Relaxed point defects in Sb2TeSnGa4 (I-4)

Each is one defect in a periodic cell, named by the atoms that it adds and removes. Nearby atoms may have rearranged, and its site needn't be the most stable one. Unless it was free, the lattice is the bulk crystal's, which may come from another functional.

One Te vacancy (Ga24Sb12Sn6Te5, charge -2), loosely relaxed in r2SCAN+rVV10:
47
Lattice="3.0799 -9.2398 -6.1059 3.0799 9.2398 -6.1059 9.2398 -3.0799 6.1059" pbc="T T T"
Sn 9.146 -0.055 -9.007
Sb 6.308 -2.942 -8.898
Sb 6.071 2.918 -8.942
Ga 4.557 -4.543 -7.681
Ga 4.694 1.189 -7.182
Ga 7.568 -1.133 -7.099
Sb 3.113 -9.23 -6.086
Te 6.168 -6.189 -6.136
Sb 9.255 -3.063 -6.107
Te 12.284 -0.011 -6.05
Sb 3.095 3.083 -6.055
Sb 3.181 -3.057 -5.951
Ga 5.074 -0.978 -5.32
Ga 7.4 1.109 -5.206
Ga 7.705 -4.531 -4.526
Ga 4.604 -7.746 -4.421
Ga 13.968 -4.581 -4.409
Ga 10.746 -1.636 -4.387
Ga 4.622 4.575 -4.417
Sn 6.03 -2.85 -3.355
Sb 3.193 -0.128 -3.27
Sb 9.145 0.104 -3.167
Sn 6.257 2.857 -3.249
Sb 9.22 -6.161 -3.039
Sb 9.259 6.133 -3.047
Sn 12.413 -3.081 -2.914
Ga 4.685 -4.545 -1.772
Ga 1.517 -1.473 -1.653
Ga 7.589 -1.496 -1.699
Ga 4.643 1.451 -1.691
Ga 7.627 4.524 -1.693
Ga 10.826 -10.798 -1.553
Ga 7.595 -7.639 -1.586
Ga 10.892 -4.731 -1.559
Ga 10.814 1.506 -1.632
Te 9.25 -3.053 -0.078
Sb 6.078 -6.105 -0.031
Te 3.069 -3.064 -0.01
Sb 6.091 -0.033 0.004
Te 9.263 3.083 0.063
Ga 7.693 -4.673 1.507
Ga 10.806 -1.488 1.639
Ga 7.639 1.46 1.585
Ga 10.822 -7.716 1.677
Ga 4.578 -1.5 1.676
Sn 9.242 -6.152 3.04
Sn 9.227 0.019 3.087

One Te vacancy (Ga24Sb12Sn6Te5, charge -3, atomic moments summing to 0.6 μB), loosely relaxed in r2SCAN+rVV10:
47
Lattice="3.0799 -9.2398 -6.1059 3.0799 9.2398 -6.1059 9.2398 -3.0799 6.1059" pbc="T T T"
Sb 6.165 0.016 -12.171
Sb 6.315 -2.983 -8.96
Sn 9.115 -0.103 -8.998
Sb 6.073 2.92 -8.943
Ga 4.546 -4.527 -7.701
Ga 4.73 1.134 -7.19
Ga 7.432 -1.111 -7.1
Te 6.153 -6.175 -6.133
Sb 9.247 -3.026 -6.148
Te 12.286 0.013 -6.064
Sb 3.125 3.031 -6.07
Sb 9.151 3.122 -6.133
Sb 3.205 -3.023 -5.957
Ga 5.121 -0.941 -5.284
Ga 7.382 1.091 -5.149
Ga 7.715 -4.506 -4.552
Ga 4.608 -7.749 -4.409
Ga 13.952 -4.612 -4.404
Ga 10.756 -1.638 -4.412
Ga 4.616 4.543 -4.413
Sn 6.044 -2.854 -3.349
Sb 3.194 -0.131 -3.227
Sb 9.176 0.092 -3.163
Sn 6.297 2.878 -3.246
Sb 9.213 -6.155 -3.055
Sb 9.259 6.124 -3.051
Sn 12.411 -3.09 -2.922
Ga 4.681 -4.539 -1.76
Ga 7.597 -1.486 -1.695
Ga 4.645 1.5 -1.707
Ga 7.609 4.548 -1.664
Ga 10.817 -10.797 -1.555
Ga 7.563 -7.645 -1.619
Ga 10.878 -4.725 -1.561
Ga 1.508 -1.448 -1.626
Ga 10.84 1.474 -1.618
Te 9.239 -3.062 -0.057
Te 3.066 -3.062 -0.007
Sb 6.094 -0.011 -0.013
Te 9.278 3.073 0.044
Ga 7.69 -4.7 1.523
Ga 7.649 1.464 1.577
Ga 10.846 -7.692 1.663
Ga 4.589 -1.483 1.67
Ga 10.82 -1.495 1.652
Sn 9.261 -6.159 3.062
Sn 9.224 0.015 3.081

One Sb vacancy (Ga24Sb11Sn6Te6, charge +3), relaxed in r2SCAN+rVV10:
47
Lattice="3.0799 -9.2398 -6.1059 3.0799 9.2398 -6.1059 9.2398 -3.0799 6.1059" pbc="T T T"
Sb 6.182 -3.075 -9.165
Sn 9.232 0.042 -9.039
Ga 4.567 -4.619 -7.778
Ga 7.72 -1.564 -7.676
Ga 4.262 1.318 -7.434
Te 6.188 -6.133 -6.174
Sb 3.127 -3.057 -6.198
Sb 9.243 -3.069 -6.127
Te 6.165 0.004 -6.074
Sb 9.29 3.033 -5.993
Sb 3.063 3.132 -6.011
Te 6.154 6.21 -6.038
Ga 4.875 -8.011 -4.818
Ga 7.757 -4.585 -4.539
Ga 13.936 -4.601 -4.539
Ga 4.554 -1.582 -4.521
Ga 10.71 -1.559 -4.526
Ga 7.707 1.574 -4.429
Ga 4.655 4.571 -4.441
Sn 6.144 -3.105 -3.172
Sn 12.334 -3.074 -3.209
Sb 9.279 -6.139 -3.094
Sb 3.08 -0.008 -3.061
Sb 9.188 -0.071 -3.014
Sn 6.186 3.08 -3.008
Sn 12.305 3.005 -2.918
Ga 10.826 -10.763 -1.657
Ga 7.663 -7.569 -1.616
Ga 10.84 -4.581 -1.639
Ga 7.572 -1.589 -1.554
Ga 1.528 -1.53 -1.611
Ga 4.698 1.485 -1.612
Ga 7.664 4.656 -1.583
Ga 10.753 1.439 -1.546
Ga 4.944 -4.403 -1.298
Te 9.193 -9.249 -0.063
Te 9.248 -3.102 -0.009
Sb 6.144 -0.007 0.012
Te 9.252 3.095 -0.009
Ga 10.53 -7.376 1.289
Ga 10.767 -1.524 1.626
Ga 7.688 1.502 1.554
Ga 7.748 -4.667 1.66
Ga 4.638 -1.437 1.654
Sn 9.22 0.017 3.003
Sb 6.161 -3.079 3.056
Sb 9.197 -3.088 6.022

One Sb vacancy (Ga24Sb11Sn6Te6, charge -3), loosely relaxed in r2SCAN+rVV10:
47
Lattice="3.0799 -9.2398 -6.1059 3.0799 9.2398 -6.1059 9.2398 -3.0799 6.1059" pbc="T T T"
Sb 6.151 -3.071 -9.161
Ga 5.059 2.101 -8.055
Ga 4.575 -4.569 -7.656
Ga 7.736 -1.493 -7.707
Sb 3.162 3.027 -6.209
Te 6.141 -6.172 -6.082
Sb 9.243 -3.049 -6.114
Te 6.128 0.028 -6.129
Sb 3.096 -9.121 -5.991
Sb 3.066 -3.179 -5.955
Ga 7.749 1.553 -4.559
Ga 4.572 4.59 -4.566
Ga 7.682 -4.527 -4.519
Ga 10.828 -1.651 -4.481
Ga 4.69 -1.65 -4.468
Ga 13.844 -4.476 -4.45
Ga 4.018 -7.09 -4.163
Sn 5.927 -9.014 -3.129
Sb 9.284 -6.119 -3.054
Sb 9.227 -0.051 -3.056
Sn 6.161 3.08 -3.127
Sb 3.097 -0.038 -3.037
Sn 6.016 -3.297 -2.907
Sn 12.486 -2.909 -2.845
Ga 4.217 -5.228 -1.983
Ga 10.819 -10.834 -1.602
Ga 7.644 -7.68 -1.63
Ga 7.57 -1.603 -1.634
Ga 10.844 1.493 -1.599
Ga 4.668 1.561 -1.619
Ga 7.607 4.653 -1.63
Ga 10.944 -4.638 -1.549
Ga 1.442 -1.501 -1.527
Sb 6.107 -6.145 -0.104
Te 3.099 -3.133 -0.085
Te 9.262 -9.254 -0.007
Te 9.258 -3.088 0.02
Sb 6.15 0.013 -0.015
Te 9.24 3.127 -0.011
Ga 7.719 -4.789 1.547
Ga 10.871 -1.463 1.594
Ga 4.487 -1.404 1.552
Ga 7.698 1.486 1.597
Ga 11.296 -8.244 1.906
Sn 9.414 -6.322 3.029
Sb 6.134 -3.078 2.998
Sn 9.27 -0.002 3.067

One Sb vacancy (Ga24Sb11Sn6Te6, charge +1), relaxed in r2SCAN+rVV10:
47
Lattice="3.0799 -9.2398 -6.1059 3.0799 9.2398 -6.1059 9.2398 -3.0799 6.1059" pbc="T T T"
Sb 6.168 -3.047 -9.193
Ga 7.76 -1.497 -7.765
Ga 4.593 -4.557 -7.735
Ga 4.288 1.355 -7.503
Sb 9.244 -3.045 -6.183
Sb 3.106 -9.173 -6.14
Te 6.101 -6.153 -6.123
Te 6.147 0.003 -6.103
Te 6.15 6.2 -6.057
Sb 9.295 3.013 -6.007
Sb 3.056 3.137 -6.045
Ga 7.722 -4.574 -4.611
Ga 13.94 -4.567 -4.611
Ga 4.521 -1.587 -4.558
Ga 10.748 -1.572 -4.572
Ga 4.635 4.578 -4.457
Ga 4.109 -7.263 -4.432
Ga 7.691 1.564 -4.437
Sn 6.144 -3.082 -3.186
Sn 12.307 -3.138 -3.187
Sn 5.915 -8.964 -3.118
Sb 9.246 -6.124 -3.104
Sb 3.064 -0.003 -3.06
Sb 9.213 -0.074 -3.036
Sn 6.152 3.074 -3.006
Ga 10.845 1.494 -1.65
Ga 10.797 -10.806 -1.624
Ga 7.639 -7.648 -1.645
Ga 10.855 -4.667 -1.576
Ga 7.582 -1.575 -1.556
Ga 1.477 -1.55 -1.619
Ga 4.648 1.505 -1.585
Ga 7.669 4.661 -1.63
Ga 4.934 -4.432 -1.337
Te 9.277 3.097 -0.072
Te 9.273 -9.235 -0.004
Sb 12.301 -6.253 0.023
Te 9.257 -3.1 -0.012
Sb 6.139 0.014 0.017
Ga 10.758 -1.483 1.633
Ga 4.545 -1.361 1.649
Ga 7.707 1.519 1.561
Ga 11.33 -8.203 1.725
Ga 7.845 -4.773 1.656
Sn 9.524 -6.435 3.003
Sb 6.167 -3.081 2.994
Sn 9.215 0.04 3.067

One Sb vacancy (Ga24Sb11Sn6Te6, charge -1), loosely relaxed in r2SCAN+rVV10:
47
Lattice="3.0799 -9.2398 -6.1059 3.0799 9.2398 -6.1059 9.2398 -3.0799 6.1059" pbc="T T T"
Sb 6.206 -2.992 -9.13
Ga 5.117 2.156 -7.787
Ga 4.603 -4.54 -7.73
Ga 7.781 -1.418 -7.65
Te 6.14 -6.156 -6.149
Sb 3.075 -3.133 -6.091
Sb 9.251 -3.026 -6.081
Sb 9.187 3.005 -6.108
Sb 3.155 3.106 -6.094
Te 6.137 6.128 -6.136
Te 6.151 0.008 -6.027
Ga 4.076 -7.215 -4.45
Ga 7.669 -4.549 -4.532
Ga 13.937 -4.464 -4.493
Ga 4.6 -1.685 -4.478
Ga 10.827 -1.561 -4.489
Ga 4.596 4.629 -4.472
Ga 7.756 1.501 -4.433
Sn 5.925 -8.958 -3.142
Sb 9.349 -6.04 -3.095
Sb 3.072 -0.064 -3.058
Sn 12.474 2.806 -3.124
Sn 6.165 3.078 -3.07
Sn 5.866 -3.437 -2.97
Sn 12.627 -2.765 -2.981
Sb 9.152 -0.169 -2.947
Ga 10.802 -10.823 -1.654
Ga 7.667 -7.588 -1.691
Ga 4.127 -5.268 -1.675
Ga 11.02 -4.476 -1.602
Ga 1.442 -1.595 -1.616
Ga 10.812 1.439 -1.582
Ga 4.666 1.497 -1.629
Ga 7.617 4.648 -1.583
Ga 7.448 -1.764 -1.547
Te 9.244 -9.222 -0.073
Te 9.25 -3.115 0.037
Sb 6.139 -0.003 0.004
Sb 0.021 0.055 -0.041
Te 9.285 3.146 -0.004
Ga 7.709 -4.807 1.59
Ga 10.856 -1.471 1.605
Ga 4.492 -1.387 1.586
Ga 7.723 1.509 1.567
Ga 11.272 -8.163 1.664
Sb 6.106 -3.084 2.997
Sn 9.265 0.019 3.045

One Sb vacancy (Ga24Sb11Sn6Te6, charge -2, atomic moments summing to 0.6 μB), relaxed in r2SCAN+rVV10:
47
Lattice="3.0799 -9.2398 -6.1059 3.0799 9.2398 -6.1059 9.2398 -3.0799 6.1059" pbc="T T T"
Sb 6.183 -3.03 -9.156
Ga 5.089 2.148 -7.952
Ga 4.598 -4.557 -7.696
Ga 7.747 -1.451 -7.672
Sb 3.159 3.068 -6.16
Sb 9.182 3.051 -6.157
Sb 3.101 -9.148 -6.055
Te 6.138 -6.167 -6.108
Sb 9.246 -3.037 -6.105
Te 6.126 0.015 -6.074
Sb 3.076 -3.164 -6.021
Ga 7.687 -4.545 -4.532
Ga 13.884 -4.474 -4.476
Ga 4.647 -1.673 -4.468
Ga 10.819 -1.609 -4.49
Ga 7.746 1.526 -4.495
Ga 4.596 4.617 -4.537
Ga 4.034 -7.144 -4.287
Sn 5.93 -8.984 -3.12
Sb 9.325 -6.081 -3.073
Sn 12.473 2.871 -3.089
Sn 6.16 3.084 -3.101
Sb 3.083 -0.056 -3.047
Sb 9.184 -0.111 -3.003
Sn 5.958 -3.369 -2.946
Sn 12.546 -2.846 -2.921
Ga 4.174 -5.288 -1.87
Ga 7.661 -7.624 -1.651
Ga 10.819 -10.828 -1.623
Ga 10.984 -4.557 -1.562
Ga 7.512 -1.686 -1.584
Ga 1.442 -1.545 -1.559
Ga 4.667 1.529 -1.627
Ga 10.819 1.466 -1.588
Ga 7.615 4.654 -1.614
Te 3.095 -3.118 -0.067
Te 9.256 -9.241 -0.033
Te 9.251 -3.104 0.037
Sb 6.144 0.006 -0.003
Te 9.256 3.137 -0.008
Ga 7.704 -4.798 1.573
Ga 10.868 -1.467 1.599
Ga 4.485 -1.388 1.573
Ga 7.716 1.491 1.585
Ga 11.275 -8.197 1.782
Sb 6.123 -3.07 3.001
Sn 9.275 0.006 3.059

One Sb vacancy (Ga24Sb11Sn6Te6, charge -4, atomic moments summing to 0.6 μB), relaxed in r2SCAN+rVV10:
47
Lattice="3.0799 -9.2398 -6.1059 3.0799 9.2398 -6.1059 9.2398 -3.0799 6.1059" pbc="T T T"
Sb 6.148 -3.085 -9.15
Ga 5.103 2.091 -8.127
Ga 7.765 -1.515 -7.707
Ga 4.566 -4.578 -7.635
Sb 3.188 3.029 -6.259
Te 6.152 -6.18 -6.072
Sb 9.249 -3.068 -6.098
Te 6.139 0.005 -6.133
Sb 3.114 -9.121 -5.962
Sb 3.057 -3.173 -5.937
Ga 7.753 1.558 -4.58
Ga 4.569 4.584 -4.577
Ga 7.687 -4.541 -4.494
Ga 4.7 -1.65 -4.46
Ga 10.835 -1.643 -4.48
Ga 13.843 -4.486 -4.443
Ga 4.027 -7.136 -4.082
Sn 5.95 -9.061 -3.158
Sb 9.239 -0.03 -3.063
Sn 6.17 3.077 -3.139
Sb 9.273 -6.144 -3.033
Sb 3.1 -0.023 -3.047
Sn 6.013 -3.297 -2.897
Sn 12.482 -2.91 -2.852
Ga 4.146 -5.218 -2.044
Ga 10.836 -10.829 -1.568
Ga 7.628 -7.735 -1.622
Ga 10.958 -4.648 -1.553
Ga 7.58 -1.591 -1.647
Ga 10.868 1.533 -1.624
Ga 4.675 1.569 -1.615
Ga 7.611 4.647 -1.628
Ga 1.407 -1.477 -1.542
Sb 6.073 -6.132 -0.156
Te 3.077 -3.112 -0.089
Te 9.279 -9.232 0.017
Te 9.255 -3.08 0.012
Sb 6.149 0.002 -0.012
Te 9.235 3.11 -0.009
Ga 7.656 -4.773 1.543
Ga 4.492 -1.429 1.572
Ga 10.888 -1.445 1.561
Ga 7.693 1.475 1.61
Ga 11.273 -8.187 2.019
Sn 9.377 -6.249 2.972
Sb 6.136 -3.061 3.015
Sn 9.281 -0.011 3.066

One Sn vacancy (Ga24Sb12Sn5Te6, charge -4), relaxed in r2SCAN+rVV10:
47
Lattice="3.0799 -9.2398 -6.1059 3.0799 9.2398 -6.1059 9.2398 -3.0799 6.1059" pbc="T T T"
Sb 6.245 -3.223 -9.189
Sn 9.202 -0.014 -9.181
Sb 6.126 3.089 -9.106
Ga 4.554 -4.606 -7.682
Ga 7.689 -1.593 -7.689
Ga 4.511 1.527 -7.637
Sb 9.28 -3.202 -6.275
Te 6.165 -6.18 -6.163
Te 6.172 0.029 -6.07
Te 12.288 0.004 -6.111
Sb 3.243 3.114 -5.928
Sb 9.1 3.055 -5.947
Ga 7.695 -4.547 -4.585
Ga 4.585 -7.695 -4.512
Ga 13.921 -4.686 -4.495
Ga 10.684 -1.661 -4.545
Ga 4.581 -1.56 -4.502
Ga 5.117 4.185 -4.051
Ga 7.298 1.957 -3.975
Sb 9.182 -6.19 -3.07
Sn 6.18 -3.071 -3.069
Sn 12.34 -3.108 -3.098
Sb 9.261 0.066 -3.069
Sb 9.065 6.11 -3.063
Sb 3.241 0.127 -2.98
Sn 12.291 3.132 -2.992
Ga 5.226 2.053 -2.126
Ga 7.105 4.147 -2.146
Ga 10.759 -10.878 -1.64
Ga 10.816 -4.663 -1.632
Ga 1.585 -1.454 -1.623
Ga 7.69 -1.478 -1.618
Ga 7.513 -7.642 -1.541
Ga 4.698 -4.607 -1.55
Ga 10.911 1.461 -1.471
Sb 6.16 0.148 -0.18
Sb 12.294 -6.159 0.012
Te 9.256 -3.093 -0.005
Te 3.093 -3.041 0.017
Te 9.228 3.078 -0.031
Sb 12.313 6.148 0.002
Ga 4.702 -1.375 1.493
Ga 10.754 -7.62 1.645
Ga 7.621 -4.636 1.623
Ga 10.854 -1.51 1.635
Ga 7.694 1.45 1.561
Sn 9.219 -0.039 3.067

One Sn vacancy (Ga24Sb12Sn5Te6, charge -2), loosely relaxed in r2SCAN+rVV10:
47
Lattice="3.0799 -9.2398 -6.1059 3.0799 9.2398 -6.1059 9.2398 -3.0799 6.1059" pbc="T T T"
Sb 6.296 -3.282 -9.166
Sn 9.203 -0.027 -9.168
Sb 6.135 3.1 -9.097
Ga 4.555 -4.623 -7.678
Ga 7.709 -1.594 -7.685
Ga 4.538 1.509 -7.668
Sb 9.266 -3.215 -6.246
Te 6.142 -6.179 -6.106
Te 12.299 -0.01 -6.114
Te 6.187 0.06 -6.057
Sb 3.097 9.219 -6.103
Sb 3.164 3.053 -5.999
Sb 9.167 3.098 -5.991
Te 6.152 6.114 -6.017
Ga 7.707 -4.561 -4.555
Ga 10.664 -1.631 -4.583
Ga 4.568 -7.718 -4.484
Ga 13.962 -4.681 -4.513
Ga 4.597 -1.534 -4.53
Ga 7.313 2.225 -4.095
Ga 5.024 3.933 -4.125
Sn 6.166 -3.058 -3.085
Sn 12.327 -3.11 -3.085
Sb 9.176 0.15 -3.092
Sb 9.096 6.116 -3.071
Sb 9.188 -6.202 -3.046
Sb 3.23 0.107 -2.966
Ga 5.045 2.093 -1.962
Ga 7.283 4.143 -1.985
Ga 7.657 -1.455 -1.654
Ga 10.773 -10.889 -1.64
Ga 7.537 -7.679 -1.551
Ga 10.816 -4.668 -1.629
Ga 4.697 -4.58 -1.551
Ga 1.595 -1.488 -1.603
Ga 10.889 1.517 -1.531
Sb 6.152 0.153 -0.158
Sb 12.309 -6.145 0.013
Te 9.249 -3.059 -0.041
Te 9.236 3.083 -0.005
Ga 4.676 -1.391 1.486
Ga 10.776 -7.632 1.622
Ga 7.659 -4.591 1.583
Ga 10.83 -1.545 1.616
Ga 7.688 1.449 1.568
Sn 9.239 -6.091 3.082
Sn 9.226 -0.052 3.067

One Sn vacancy (Ga24Sb12Sn5Te6, charge -3, atomic moments summing to 0.6 μB), relaxed in r2SCAN+rVV10:
47
Lattice="3.0799 -9.2398 -6.1059 3.0799 9.2398 -6.1059 9.2398 -3.0799 6.1059" pbc="T T T"
Sb 6.271 -3.241 -9.18
Sn 9.208 -0.021 -9.176
Sb 6.135 3.095 -9.105
Ga 4.558 -4.61 -7.689
Ga 7.696 -1.583 -7.688
Ga 4.527 1.523 -7.654
Sb 9.267 -3.196 -6.255
Te 6.162 -6.18 -6.145
Te 6.17 0.039 -6.063
Te 12.292 0 -6.115
Te 6.165 6.16 -6.056
Sb 3.221 3.093 -5.954
Sb 9.122 3.067 -5.959
Ga 7.7 -4.553 -4.571
Ga 10.674 -1.639 -4.563
Ga 4.583 -7.709 -4.5
Ga 13.94 -4.677 -4.516
Ga 4.583 -1.555 -4.517
Ga 5.11 4.055 -4.058
Ga 7.252 2.088 -4.021
Sb 9.185 -6.195 -3.061
Sn 6.172 -3.067 -3.075
Sn 12.335 -3.104 -3.091
Sb 9.223 0.104 -3.07
Sb 9.092 6.111 -3.062
Sb 3.226 0.106 -2.975
Sn 12.306 3.134 -3.006
Ga 7.184 4.178 -2.068
Ga 5.122 2.039 -2.041
Ga 10.77 -10.874 -1.643
Ga 10.816 -4.662 -1.634
Ga 1.59 -1.481 -1.61
Ga 7.675 -1.472 -1.633
Ga 7.52 -7.654 -1.548
Ga 4.7 -4.597 -1.548
Ga 10.902 1.485 -1.496
Sb 6.153 0.139 -0.162
Sb 12.299 -6.155 0.006
Te 9.255 -3.08 -0.018
Sb 0.01 -0.011 -0.004
Te 9.219 3.089 -0.031
Ga 4.691 -1.395 1.495
Ga 10.767 -7.627 1.63
Ga 7.641 -4.624 1.602
Ga 10.851 -1.523 1.617
Ga 7.691 1.452 1.559
Sn 9.228 -0.043 3.059

One Ga vacancy (Ga23Sb12Sn6Te6, charge -3), loosely relaxed in r2SCAN+rVV10:
47
Lattice="3.0799 -9.2398 -6.1059 3.0799 9.2398 -6.1059 9.2398 -3.0799 6.1059" pbc="T T T"
Sb 6.174 -3.078 -9.148
Ga 7.876 -1.458 -7.851
Ga 4.597 1.643 -7.756
Ga 4.636 -4.622 -7.667
Sb 9.256 -3.038 -6.162
Te 6.155 -6.175 -6.072
Sb 3.087 -3.114 -6.076
Te 6.161 0.003 -6.143
Sb 3.318 -9.109 -5.839
Ga 7.716 -4.552 -4.585
Ga 7.729 1.601 -4.551
Ga 13.948 -4.528 -4.534
Ga 4.606 -1.578 -4.503
Ga 10.793 -1.615 -4.511
Ga 4.6 4.577 -4.518
Sn 5.803 -8.946 -3.468
Sb 3.24 -6.382 -3.231
Sb 9.196 -6.172 -3.057
Sn 6.141 -3.12 -3.062
Sb 9.228 -0.02 -3.068
Sn 6.163 3.062 -3.075
Sn 12.346 -3.1 -3.033
Sb 3.069 -0.012 -3.015
Ga 7.518 -7.846 -1.735
Ga 4.575 -4.728 -1.679
Ga 10.849 -4.687 -1.602
Ga 7.6 -1.526 -1.594
Ga 10.821 1.526 -1.606
Ga 4.66 1.565 -1.557
Ga 7.652 4.641 -1.622
Ga 1.394 -1.472 -1.495
Ga 10.947 -10.889 -1.445
Sb 6.173 -6.178 -0.082
Te 9.263 -9.235 0.008
Te 3.093 -3.095 -0.023
Te 9.249 -3.084 -0.008
Sb 6.132 -0.018 0.038
Sb 12.308 -0.002 -0.004
Te 9.244 3.084 0.011
Ga 7.656 -4.707 1.58
Ga 10.795 -1.476 1.633
Ga 7.672 1.474 1.628
Ga 10.866 -7.721 1.72
Ga 4.535 -1.434 1.752
Sn 9.259 -6.146 3.061
Sb 6.214 -3.066 3.086
Sn 9.231 -0.005 3.112

One Ga vacancy (Ga23Sb12Sn6Te6, charge -2, atomic moments summing to 0.6 μB), loosely relaxed in r2SCAN+rVV10:
47
Lattice="3.0799 -9.2398 -6.1059 3.0799 9.2398 -6.1059 9.2398 -3.0799 6.1059" pbc="T T T"
Sb 6.148 -3.101 -9.15
Ga 7.777 -1.482 -7.799
Ga 4.598 1.62 -7.741
Ga 4.632 -4.651 -7.649
Sb 9.265 -3.027 -6.173
Sb 3.099 -3.121 -6.076
Te 6.139 -0.007 -6.107
Te 6.161 -6.207 -6.038
Sb 3.301 -9.128 -5.843
Ga 7.712 -4.534 -4.609
Ga 13.929 -4.541 -4.546
Ga 4.59 -1.59 -4.475
Ga 10.792 -1.606 -4.519
Ga 7.726 1.587 -4.535
Ga 4.6 4.579 -4.522
Sn 5.815 -9.001 -3.358
Sb 3.284 -6.409 -3.173
Sb 9.216 -6.14 -3.082
Sn 6.15 -3.121 -3.06
Sb 9.231 -0.026 -3.063
Sn 6.156 3.063 -3.086
Sn 12.349 -3.101 -3.041
Sb 3.065 -0.01 -3.005
Ga 7.53 -7.739 -1.728
Ga 4.612 -4.717 -1.656
Ga 10.856 -4.679 -1.598
Ga 7.616 -1.542 -1.599
Ga 10.819 1.518 -1.606
Ga 4.652 1.58 -1.569
Ga 7.64 4.644 -1.645
Ga 10.937 -10.878 -1.464
Ga 1.396 -1.477 -1.506
Te 9.243 -9.232 -0.02
Sb 6.164 -6.162 -0.037
Te 3.085 -3.092 -0.033
Te 9.259 -3.083 -0.007
Sb 6.159 0.009 0.002
Sb 12.315 0.001 -0.009
Te 9.236 3.091 -0.007
Ga 7.675 -4.688 1.579
Ga 10.808 -1.475 1.628
Ga 4.547 -1.403 1.629
Ga 7.683 1.486 1.62
Ga 10.889 -7.753 1.682
Sn 9.268 -6.169 3.062
Sb 6.183 -3.039 3.073
Sn 9.237 -0.008 3.107

One interstitial Te atom (Ga24Sb12Sn6Te7, charge -2), loosely relaxed in r2SCAN+rVV10:
49
Lattice="3.0799 -9.2398 -6.1059 3.0799 9.2398 -6.1059 9.2398 -3.0799 6.1059" pbc="T T T"
Sn 9.248 0.003 -9.057
Sb 6.699 -2.897 -8.901
Ga 4.885 1.111 -7.972
Ga 4.787 -4.422 -7.871
Ga 7.822 -1.287 -7.273
Sb 3.205 -3.087 -6.164
Sb 3.196 -9.12 -6.103
Te 6.236 -6.086 -6.126
Te 6.068 6.085 -6.074
Sb 9.208 3.073 -6.039
Sb 9.261 -2.883 -5.854
Te 6.184 0.121 -5.845
Ga 4.232 4.294 -4.911
Ga 4.762 -7.684 -4.513
Ga 14.341 -4.592 -4.39
Ga 7.688 -4.498 -4.44
Ga 4.532 -1.557 -4.44
Ga 10.936 -1.511 -4.343
Ga 7.728 1.76 -4.268
Sn 12.403 -3.36 -3.234
Sn 5.911 3.267 -3.153
Sb 3.157 -6.185 -3.067
Sb 9.165 -6.134 -2.989
Sn 6.107 -3.038 -2.997
Sb 9.27 0.032 -2.956
Sb 3.017 0.056 -3.036
Sb 9.231 6.168 -2.961
Ga 11.219 1.262 -1.755
Ga 10.968 -10.688 -1.67
Ga 7.221 4.968 -1.66
Ga 10.866 -4.684 -1.586
Ga 1.496 -1.508 -1.561
Ga 4.708 1.542 -1.594
Ga 7.635 -7.655 -1.517
Ga 4.65 -4.619 -1.526
Ga 7.617 -1.495 -1.529
Sb 12.421 -0.651 -0.458
Te 8.258 2.866 -0.546
Te 9.322 -9.198 0.006
Te 9.186 -3.148 -0.002
Sb 5.99 -0.102 0.059
Te 11.066 2.28 0.65
Ga 10.931 -7.614 1.55
Ga 10.785 -1.488 1.461
Ga 7.463 1.52 1.557
Ga 7.636 -4.701 1.663
Ga 4.53 -1.592 1.673
Sn 9.333 0.201 2.875
Sn 9.351 -6.152 2.983

One interstitial Te atom (Ga24Sb12Sn6Te7, charge -1, atomic moments summing to 0.5 μB), relaxed in r2SCAN+rVV10:
49
Lattice="3.0799 -9.2398 -6.1059 3.0799 9.2398 -6.1059 9.2398 -3.0799 6.1059" pbc="T T T"
Sb 6.49 -2.891 -8.914
Ga 4.679 -4.48 -7.824
Ga 4.877 1.224 -7.822
Ga 7.942 -1.395 -7.38
Sb 3.308 2.611 -6.323
Sb 3.209 -9.131 -6.117
Te 6.218 -6.09 -6.146
Sb 3.172 -3.084 -6.148
Sb 9.226 3.051 -6.056
Te 6.089 6.085 -6.105
Sb 9.312 -2.961 -5.874
Te 6.277 0.006 -5.91
Ga 4.27 4.57 -4.696
Ga 4.754 -7.695 -4.524
Ga 7.673 -4.507 -4.455
Ga 4.549 -1.567 -4.456
Ga 14.212 -4.491 -4.418
Ga 10.902 -1.498 -4.368
Ga 7.732 1.719 -4.317
Sb 3.166 -6.195 -3.068
Sn 12.395 -3.209 -3.115
Sb 3.029 0.052 -3.062
Sn 5.963 3.245 -3.135
Sn 6.207 -9.245 -3.01
Sb 9.156 -6.126 -2.995
Sn 6.118 -3.033 -3.002
Sb 9.29 0.041 -2.953
Sb 9.275 6.159 -2.996
Ga 10.965 -10.709 -1.659
Ga 11.274 1.243 -1.744
Ga 7.334 4.942 -1.676
Ga 10.861 -4.674 -1.595
Ga 1.507 -1.508 -1.585
Ga 4.693 1.535 -1.61
Ga 7.651 -7.679 -1.529
Ga 4.683 -4.648 -1.548
Ga 7.633 -1.495 -1.54
Te 8.2 2.743 -0.596
Te 9.321 -9.218 -0.001
Te 9.21 -3.135 -0.009
Sb 5.965 -0.134 0.028
Te 10.885 2.382 0.6
Ga 10.776 -1.48 1.493
Ga 10.923 -7.641 1.553
Ga 7.664 -4.724 1.64
Ga 4.548 -1.629 1.642
Ga 7.39 1.468 1.576
Sn 9.275 0.172 2.875
Sn 9.365 -6.164 2.978
